Relaxed crystal structures

MgTiO2 (R3m), relaxed in r2SCAN:
{"group": "R3m", "cell": {"a": 2.876, "c": 15.767}, "sites": [["Ti", "3a", 0, 0, 0], ["Mg", "3a", 0, 0, 0.1703], ["O", "3a", 0, 0, 0.7561], ["O", "3a", 0, 0, 0.5782]]}

CaTiO2 (P-6m2), relaxed in r2SCAN:
{"group": "P-6m2", "cell": {"a": 3.045, "c": 5.54}, "sites": [["Ti", "1a", 0, 0, 0], ["Ca", "1f", "2/3", "1/3", 0.5], ["O", "2h", "1/3", "2/3", 0.232]]}

ZrTi2O3 (P-6), relaxed in r2SCAN:
{"group": "P-6", "cell": {"a": 5.089, "c": 3.007}, "sites": [["Ti", "1a", 0, 0, 0], ["Ti", "1d", "1/3", "2/3", 0.5], ["Zr", "1f", "2/3", "1/3", 0.5], ["O", "3j", 0.3851, 0.9896, 0]]}
